Relaxed structures from a DFT study of TaBr5 adsorbed on hydroxylated α-Al2O3(0001), with 15.3 bridging OH per nm²

They can include metastable forms and reference structures, such as a clean host or a free molecule. Learned potentials proposed many of the starting structures, and made any amorphous part.

The free adsorbate (5 Br and 1 Ta atoms), relaxed in r2SCAN+rVV10:
6
pbc="F F F"
Ta 0 0 0
Br -0.765 1.105 -2.013
Br 0.008 2.172 1.189
Br -1.605 -0.865 1.593
Br 2.372 -0.24 0.419
Br -0.01 -2.172 -1.187

A slab (49 Al, 5 Br, 21 H, 84 O and 1 Ta atoms), relaxed in r2SCAN+rVV10 with the first 35 atoms held:
160
Lattice="12.5758 0 0 -6.2879 10.891 0 0 0 28" pbc="T T F"
Al 0.001 0 5
Al 8.085 1.556 5
Al 3.594 3.112 5
Al -0.897 4.668 5
Al 7.187 6.224 5
Al 2.696 7.78 5
Al -1.796 9.335 5
O 11.002 0.59 5.137
O 1.299 1.069 5.137
O 3.871 1.453 5.137
O 6.511 2.146 5.137
O 9.383 2.625 5.137
O -0.621 3.009 5.137
O 2.019 3.702 5.137
O 4.892 4.181 5.137
O 7.464 4.565 5.137
O -2.472 5.258 5.137
O 0.401 5.737 5.137
O 2.972 6.121 5.137
O 5.612 6.814 5.137
O -4.091 7.293 5.137
O -1.519 7.677 5.137
O 1.121 8.369 5.137
O 3.994 8.848 5.137
O 6.565 9.233 5.137
O -3.37 9.925 5.137
O -0.498 10.404 5.137
O 2.074 10.789 5.137
Al 5.391 1.038 6.002
Al 0.899 2.594 6.002
Al 8.984 4.149 6.002
Al 4.492 5.705 6.002
Al 0.001 7.261 6.002
Al -4.49 8.817 6.002
Al 3.594 10.373 6.002
Al 2.695 0.521 6.276
Al 10.779 2.076 6.281
Al 6.291 3.632 6.284
Al 1.797 5.191 6.283
Al -2.694 6.739 6.277
Al 5.387 8.298 6.28
Al 0.903 9.854 6.281
O 4.27 0.07 7.294
O 6.787 0.559 7.275
O 9.599 0.933 7.277
O -0.215 1.624 7.273
O 2.303 2.123 7.284
O 5.096 2.482 7.294
O 7.869 3.178 7.274
O 10.384 3.675 7.273
O 0.623 4.047 7.288
O 3.368 4.735 7.291
O 5.887 5.225 7.278
O 8.698 5.6 7.275
O -1.111 6.292 7.279
O 1.402 6.787 7.279
O 4.209 7.158 7.279
O 6.97 7.84 7.279
O -3.09 8.329 7.264
O -0.279 8.713 7.276
O 2.481 9.402 7.282
O 4.993 9.893 7.275
O -4.774 10.268 7.276
Al -1.786 9.315 8.136
Al 6.281 10.89 8.144
Al 8.089 1.558 8.151
Al 3.59 3.125 8.166
Al -0.901 4.673 8.156
Al 7.186 6.211 8.157
Al 2.7 7.784 8.161
Al 5.404 1.042 8.61
Al 0.888 2.615 8.608
Al 8.987 4.154 8.611
Al 4.491 5.719 8.622
Al 0.01 7.261 8.619
Al -4.514 8.781 8.588
Al 3.592 10.377 8.62
O 1.125 0.985 9.432
O 6.704 2.042 9.445
O -3.175 9.755 9.413
O 8.358 0.125 9.462
O 11.196 0.487 9.461
O 3.827 1.686 9.515
O 9.201 2.522 9.456
O -0.63 3.239 9.452
O 2.204 3.553 9.539
O 4.709 4.072 9.457
O 7.466 4.793 9.455
O -2.283 5.152 9.462
O 0.221 5.631 9.464
O 2.969 6.356 9.463
O 5.803 6.713 9.467
O 8.304 7.181 9.462
O -1.51 7.9 9.469
O 1.307 8.267 9.473
O 3.818 8.753 9.475
O 6.581 9.471 9.463
O -0.693 10.301 9.467
Al 2.7 0.41 10.175
Al 10.772 2.088 10.39
Al 6.321 3.642 10.391
Al 1.794 5.206 10.406
Al -2.688 6.742 10.397
Al 5.408 8.317 10.411
Al 0.907 9.86 10.408
Al -0.013 0.061 10.728
Al 8.07 1.581 10.722
Al -0.915 4.692 10.729
Al 7.169 6.247 10.735
Al 2.683 7.813 10.741
Al -1.804 9.35 10.722
Al 3.632 3.191 10.77
O 4.044 0.075 11.532
H 4.858 0.615 11.507
O 5.166 2.675 11.512
O 0.636 4.201 11.546
O -4.698 10.668 11.496
O 6.905 0.47 11.566
O 9.605 1.099 11.558
O -0.441 1.575 11.603
O 7.679 3.103 11.61
O -2.053 3.573 11.602
O 3.172 4.701 11.582
O 6.03 5.125 11.578
O 8.717 5.786 11.56
O -1.321 6.22 11.619
O 1.537 6.687 11.606
O 4.229 7.348 11.576
O 6.785 7.777 11.624
O -2.97 8.268 11.592
O -0.289 8.916 11.591
O 2.267 9.335 11.628
O 5.192 9.805 11.619
H 0.245 2.252 11.706
H 8.437 3.709 11.658
H 3.914 5.324 11.669
H -0.563 6.826 11.666
H 7.572 8.343 11.656
H 2.999 9.971 11.674
H 3.251 1.284 12.422
H -4.504 10.639 12.445
H 7.111 0.29 12.485
H 9.784 1.31 12.475
H 5.369 2.638 12.452
H -1.716 3.321 12.467
H 0.763 4.343 12.491
H 6.249 4.863 12.475
H 8.899 5.934 12.487
H 1.839 6.417 12.478
H 4.392 7.537 12.501
H -2.675 8.027 12.474
H -0.11 9.114 12.51
H 5.526 9.564 12.486
O 2.849 2.179 12.596
Br 5.216 1.365 14.558
Ta 2.861 2.364 14.604
Br 0.54 3.35 14.636
Br 3.873 4.641 14.598
Br -4.397 10.873 14.663
Br 2.898 2.256 17.078

A slab (49 Al, 5 Br, 21 H, 84 O and 1 Ta atoms), relaxed in r2SCAN+rVV10 with the first 35 atoms held:
160
Lattice="12.5758 0 0 -6.2879 10.891 0 0 0 28" pbc="T T F"
Al 0.001 0 5
Al 8.085 1.556 5
Al 3.594 3.112 5
Al -0.897 4.668 5
Al 7.187 6.224 5
Al 2.696 7.78 5
Al -1.796 9.335 5
O 11.002 0.59 5.137
O 1.299 1.069 5.137
O 3.871 1.453 5.137
O 6.511 2.146 5.137
O 9.383 2.625 5.137
O -0.621 3.009 5.137
O 2.019 3.702 5.137
O 4.892 4.181 5.137
O 7.464 4.565 5.137
O -2.472 5.258 5.137
O 0.401 5.737 5.137
O 2.972 6.121 5.137
O 5.612 6.814 5.137
O -4.091 7.293 5.137
O -1.519 7.677 5.137
O 1.121 8.369 5.137
O 3.994 8.848 5.137
O 6.565 9.233 5.137
O -3.37 9.925 5.137
O -0.498 10.404 5.137
O 2.074 10.789 5.137
Al 5.391 1.038 6.002
Al 0.899 2.594 6.002
Al 8.984 4.149 6.002
Al 4.492 5.705 6.002
Al 0.001 7.261 6.002
Al -4.49 8.817 6.002
Al 3.594 10.373 6.002
Al 2.695 0.523 6.276
Al 10.779 2.076 6.281
Al 6.289 3.631 6.284
Al 1.798 5.191 6.285
Al -2.694 6.739 6.276
Al 5.386 8.298 6.28
Al 0.904 9.854 6.28
O 4.269 0.068 7.292
O 6.79 0.559 7.272
O 9.602 0.932 7.277
O -0.213 1.624 7.276
O 2.303 2.124 7.287
O 5.098 2.482 7.292
O 7.868 3.176 7.274
O 10.381 3.675 7.271
O 0.622 4.048 7.288
O 3.367 4.735 7.293
O 5.884 5.224 7.277
O 8.694 5.601 7.274
O -1.113 6.292 7.277
O 1.402 6.786 7.279
O 4.208 7.158 7.279
O 6.968 7.843 7.282
O -3.091 8.327 7.262
O -0.278 8.709 7.272
O 2.484 9.402 7.282
O 4.998 9.892 7.28
O -4.776 10.269 7.278
Al 12.571 0.002 8.147
Al -1.785 9.312 8.13
Al 8.09 1.556 8.151
Al 3.594 3.126 8.177
Al -0.904 4.674 8.153
Al 7.181 6.21 8.155
Al 2.701 7.783 8.164
Al 5.406 1.039 8.608
Al 0.888 2.621 8.609
Al 8.979 4.154 8.609
Al 4.487 5.716 8.626
Al 0.013 7.26 8.617
Al -4.515 8.78 8.584
Al 3.596 10.376 8.621
O 1.136 0.991 9.446
O 6.698 2.035 9.45
O -0.638 3.244 9.444
O -3.183 9.746 9.408
O -0.679 10.289 9.443
O 8.362 0.125 9.46
O 11.202 0.487 9.461
O 3.836 1.695 9.501
O 9.193 2.523 9.453
O 2.198 3.554 9.548
O 4.698 4.071 9.465
O 7.456 4.787 9.453
O -2.29 5.156 9.455
O 0.216 5.634 9.462
O 2.968 6.356 9.467
O 5.8 6.717 9.466
O 8.298 7.179 9.461
O -1.513 7.898 9.466
O 1.311 8.267 9.471
O 3.825 8.755 9.481
O 6.598 9.479 9.488
Al 2.738 0.417 10.154
Al 10.761 2.095 10.379
Al 6.298 3.626 10.393
Al 1.788 5.205 10.415
Al -2.698 6.745 10.384
Al 5.415 8.322 10.419
Al 0.912 9.858 10.403
Al -0.006 0.082 10.732
Al 8.063 1.577 10.725
Al -0.925 4.704 10.725
Al 7.157 6.225 10.727
Al 2.685 7.808 10.746
Al -1.783 9.353 10.707
Al 3.599 3.179 10.806
O 4.035 0.035 11.471
O 5.14 2.64 11.531
O 0.615 4.201 11.542
O 6.915 0.457 11.572
H 4.773 0.657 11.58
O 9.607 1.1 11.554
O -0.446 1.61 11.58
O 7.664 3.097 11.61
O 10.502 3.586 11.59
O 3.176 4.717 11.601
O 6.017 5.11 11.562
O 8.712 5.792 11.551
O -1.336 6.236 11.614
O 1.531 6.687 11.603
O 4.237 7.36 11.58
O 6.787 7.756 11.634
O -2.989 8.295 11.599
O -0.282 8.899 11.585
O 2.272 9.333 11.628
O 5.225 9.818 11.631
O -4.676 10.841 11.572
H 0.204 2.328 11.657
H 8.418 3.707 11.652
H 3.919 5.341 11.652
H -0.574 6.838 11.66
H 7.619 8.253 11.651
H 3.001 9.973 11.669
H -4.297 10.237 12.215
H 2.188 1.457 12.341
H 7.149 0.26 12.482
H 9.791 1.31 12.47
O 2.657 2.306 12.523
H 5.316 2.765 12.469
H -1.752 3.339 12.461
H 0.771 4.36 12.486
H 6.194 4.869 12.475
H 8.9 5.903 12.482
H 1.792 6.409 12.486
H 4.393 7.519 12.511
H -2.651 8.014 12.454
H -0.116 9.126 12.501
H 5.531 9.587 12.511
Br 4.68 4.131 14.46
Br 4.557 0.611 14.564
Br 0.933 0.766 14.647
Ta 2.818 2.422 14.564
Br 1.172 4.386 14.661
Br 2.863 2.463 17.041

A slab (49 Al, 5 Br, 21 H, 84 O and 1 Ta atoms), relaxed in r2SCAN+rVV10 with the first 35 atoms held:
160
Lattice="12.5758 0 0 -6.2879 10.891 0 0 0 28" pbc="T T F"
Al 0.001 0 5
Al 8.085 1.556 5
Al 3.594 3.112 5
Al -0.897 4.668 5
Al 7.187 6.224 5
Al 2.696 7.78 5
Al -1.796 9.335 5
O 11.002 0.59 5.137
O 1.299 1.069 5.137
O 3.871 1.453 5.137
O 6.511 2.146 5.137
O 9.383 2.625 5.137
O -0.621 3.009 5.137
O 2.019 3.702 5.137
O 4.892 4.181 5.137
O 7.464 4.565 5.137
O -2.472 5.258 5.137
O 0.401 5.737 5.137
O 2.972 6.121 5.137
O 5.612 6.814 5.137
O -4.091 7.293 5.137
O -1.519 7.677 5.137
O 1.121 8.369 5.137
O 3.994 8.848 5.137
O 6.565 9.233 5.137
O -3.37 9.925 5.137
O -0.498 10.404 5.137
O 2.074 10.789 5.137
Al 5.391 1.038 6.002
Al 0.899 2.594 6.002
Al 8.984 4.149 6.002
Al 4.492 5.705 6.002
Al 0.001 7.261 6.002
Al -4.49 8.817 6.002
Al 3.594 10.373 6.002
Al 2.696 0.519 6.281
Al 10.78 2.075 6.28
Al 6.289 3.631 6.281
Al 1.797 5.187 6.28
Al -2.694 6.743 6.282
Al 5.391 8.298 6.281
Al 0.899 9.854 6.28
O 4.274 0.064 7.283
O 6.787 0.558 7.279
O 9.597 0.933 7.277
O -0.217 1.622 7.278
O 2.298 2.114 7.277
O 5.105 2.488 7.28
O 7.868 3.177 7.28
O 10.381 3.671 7.277
O 0.614 4.045 7.277
O 3.378 4.733 7.278
O 5.891 5.227 7.278
O 8.699 5.601 7.279
O -1.115 6.289 7.279
O 1.399 6.782 7.276
O 4.209 7.156 7.279
O 6.97 7.845 7.281
O -3.093 8.341 7.282
O -0.283 8.714 7.28
O 2.48 9.4 7.278
O 4.993 9.895 7.277
O -4.773 10.267 7.28
Al 0.002 0 8.148
Al 3.593 3.111 8.148
Al -0.898 4.666 8.15
Al 2.697 7.777 8.149
Al 8.085 1.554 8.151
Al 7.188 6.223 8.152
Al -1.794 9.334 8.154
Al 5.386 1.039 8.613
Al 0.895 2.594 8.61
Al 8.979 4.149 8.611
Al 4.49 5.705 8.611
Al -0.002 7.262 8.61
Al -4.493 8.819 8.615
Al 3.591 10.372 8.609
O 8.36 0.12 9.458
O 11.183 0.478 9.464
O 1.108 0.963 9.458
O 3.869 1.666 9.472
O 6.694 2.034 9.468
O 9.195 2.52 9.466
O -0.623 3.233 9.462
O 2.205 3.593 9.458
O 4.706 4.073 9.463
O 7.462 4.788 9.465
O -2.289 5.145 9.466
O 0.214 5.632 9.465
O 2.972 6.343 9.463
O 5.796 6.7 9.469
O 8.298 7.188 9.466
O -1.524 7.9 9.456
O 1.31 8.256 9.459
O 3.809 8.743 9.464
O 6.562 9.455 9.463
O -3.187 9.818 9.488
O -0.694 10.304 9.475
Al 2.684 0.519 10.396
Al 10.777 2.074 10.386
Al 6.29 3.627 10.39
Al 1.798 5.184 10.385
Al -2.693 6.739 10.383
Al 5.39 8.295 10.388
Al 0.903 9.852 10.378
Al 12.545 0.02 10.714
Al 8.062 1.574 10.723
Al 3.574 3.133 10.714
Al -0.921 4.686 10.721
Al 7.165 6.241 10.724
Al 2.674 7.798 10.72
Al -1.813 9.351 10.73
O -0.26 8.868 11.533
O 6.937 0.437 11.598
O 9.604 1.097 11.565
O -0.425 1.542 11.624
O 2.433 2.004 11.57
H 0.327 2.16 11.637
O 5.108 2.653 11.566
O 7.66 3.093 11.631
O -2.047 3.555 11.608
O 0.62 4.21 11.568
O 3.169 4.649 11.626
O 6.038 5.109 11.61
O 8.706 5.767 11.569
O -1.319 6.207 11.624
O 1.549 6.665 11.61
H -0.566 6.822 11.641
O 4.214 7.321 11.569
O 6.764 7.764 11.627
O -2.934 8.214 11.608
H 7.516 8.379 11.65
O 2.273 9.318 11.624
O 5.139 9.777 11.61
O -4.781 10.449 11.573
H 4.816 0.584 11.711
H 8.414 3.708 11.655
H 3.922 5.264 11.653
H 3.026 9.933 11.652
O -2.221 10.85 11.716
H 7.312 0.144 12.432
H -1.655 3.27 12.436
H 6.428 4.824 12.44
H 1.951 6.379 12.434
H -2.54 7.913 12.431
H 5.54 9.502 12.438
H 9.771 1.345 12.473
H 2.734 1.787 12.454
H 5.256 2.915 12.475
H 0.782 4.481 12.471
H 8.873 6.03 12.474
H 4.375 7.59 12.473
H -0.055 9.044 12.45
H -4.678 10.761 12.473
Br 5.732 1.123 14.638
Br -4.273 8.992 14.561
Br -0.881 8.575 14.772
Br 2.309 1.501 14.853
Ta -2.412 10.488 15.138
Br -2.419 10.435 17.521

A slab (49 Al, 5 Br, 21 H, 84 O and 1 Ta atoms), relaxed in r2SCAN+rVV10 with the first 35 atoms held:
160
Lattice="12.5758 0 0 -6.2879 10.891 0 0 0 28" pbc="T T F"
Al 0.001 0 5
Al 8.085 1.556 5
Al 3.594 3.112 5
Al -0.897 4.668 5
Al 7.187 6.224 5
Al 2.696 7.78 5
Al -1.796 9.335 5
O 11.002 0.59 5.137
O 1.299 1.069 5.137
O 3.871 1.453 5.137
O 6.511 2.146 5.137
O 9.383 2.625 5.137
O -0.621 3.009 5.137
O 2.019 3.702 5.137
O 4.892 4.181 5.137
O 7.464 4.565 5.137
O -2.472 5.258 5.137
O 0.401 5.737 5.137
O 2.972 6.121 5.137
O 5.612 6.814 5.137
O -4.091 7.293 5.137
O -1.519 7.677 5.137
O 1.121 8.369 5.137
O 3.994 8.848 5.137
O 6.565 9.233 5.137
O -3.37 9.925 5.137
O -0.498 10.404 5.137
O 2.074 10.789 5.137
Al 5.391 1.038 6.002
Al 0.899 2.594 6.002
Al 8.984 4.149 6.002
Al 4.492 5.705 6.002
Al 0.001 7.261 6.002
Al -4.49 8.817 6.002
Al 3.594 10.373 6.002
Al 2.695 0.521 6.277
Al 10.777 2.075 6.278
Al 6.29 3.632 6.284
Al 1.799 5.188 6.279
Al -2.695 6.738 6.282
Al 5.39 8.296 6.282
Al 0.904 9.855 6.281
O 4.28 0.059 7.283
O 6.784 0.549 7.289
O 9.594 0.928 7.277
O -0.225 1.624 7.266
O 2.297 2.115 7.272
O 5.106 2.483 7.277
O 7.869 3.176 7.279
O 10.381 3.672 7.274
O 0.611 4.047 7.277
O 3.376 4.732 7.275
O 5.893 5.226 7.277
O 8.701 5.603 7.277
O -1.111 6.291 7.279
O 1.4 6.782 7.277
O 4.21 7.153 7.277
O 6.975 7.846 7.282
O -3.093 8.348 7.29
O -0.277 8.719 7.285
O 2.48 9.397 7.28
O 4.991 9.89 7.272
O -4.767 10.269 7.292
Al 12.556 0.001 8.14
Al 3.594 3.116 8.149
Al -1.785 9.335 8.129
Al 8.089 1.555 8.159
Al -0.907 4.67 8.155
Al 7.19 6.22 8.159
Al 2.704 7.774 8.156
Al 5.402 1.043 8.619
Al 0.879 2.624 8.59
Al 8.981 4.144 8.616
Al 4.496 5.699 8.618
Al 0.019 7.245 8.612
Al -4.497 8.81 8.618
Al 3.583 10.365 8.619
O 1.06 0.981 9.411
O 3.864 1.641 9.442
O -1.521 7.884 9.437
O 8.355 0.114 9.47
O 11.177 0.466 9.466
O 6.71 2.03 9.459
O 9.203 2.511 9.46
O -0.63 3.231 9.457
O 2.212 3.567 9.463
O 4.712 4.059 9.45
O 7.47 4.793 9.464
O -2.287 5.142 9.464
O 0.224 5.617 9.465
O 2.974 6.333 9.463
O 5.803 6.7 9.466
O 8.308 7.189 9.466
O 1.31 8.254 9.464
O 3.815 8.733 9.463
O 6.568 9.46 9.462
O -3.146 9.853 9.514
O -0.706 10.317 9.543
Al 2.585 0.567 10.233
Al 10.777 2.065 10.396
Al 6.307 3.633 10.403
Al 1.816 5.16 10.4
Al -2.699 6.715 10.408
Al 5.395 8.289 10.401
Al 0.931 9.848 10.418
Al 12.547 0.005 10.726
Al 8.064 1.578 10.736
Al 3.622 3.106 10.732
Al -0.908 4.676 10.727
Al 7.166 6.242 10.741
Al 2.682 7.779 10.729
Al -1.757 9.238 10.674
O 2.577 1.88 11.539
O 5.166 2.65 11.508
O -4.706 10.459 11.509
O 6.945 0.441 11.643
O 9.606 1.092 11.566
O -0.414 1.533 11.609
H 0.302 2.187 11.644
O 7.683 3.106 11.614
O -2.047 3.551 11.595
O 0.634 4.174 11.567
O 3.172 4.614 11.622
O 6.032 5.116 11.598
O 8.711 5.787 11.583
O -1.319 6.197 11.612
O 1.548 6.648 11.6
O 4.224 7.317 11.566
O 6.771 7.772 11.62
O -2.939 8.257 11.559
O -0.252 8.872 11.554
O 2.291 9.307 11.613
O 5.155 9.775 11.618
H 8.441 3.711 11.655
H 3.931 5.218 11.685
H -0.568 6.808 11.675
H 7.523 8.386 11.651
H 3.046 9.917 11.665
H 5.312 0.391 12.263
H -4.594 10.725 12.431
H 7.324 0.152 12.486
H 9.766 1.297 12.488
H 2.611 1.706 12.486
H 5.317 2.695 12.459
H -1.732 3.305 12.467
H 0.804 4.407 12.481
H 6.324 4.824 12.465
H 8.885 6.008 12.499
H 1.874 6.411 12.472
H 4.392 7.524 12.486
H -2.741 8.087 12.491
H -0.072 8.989 12.495
H 5.505 9.511 12.473
O -1.763 10.846 12.7
Br 2.031 0.756 14.604
Ta -1.844 10.793 14.647
Br 5.328 2.281 14.707
Br -2.731 8.421 14.727
Br 0.535 9.87 14.666
Br -1.829 10.853 17.135
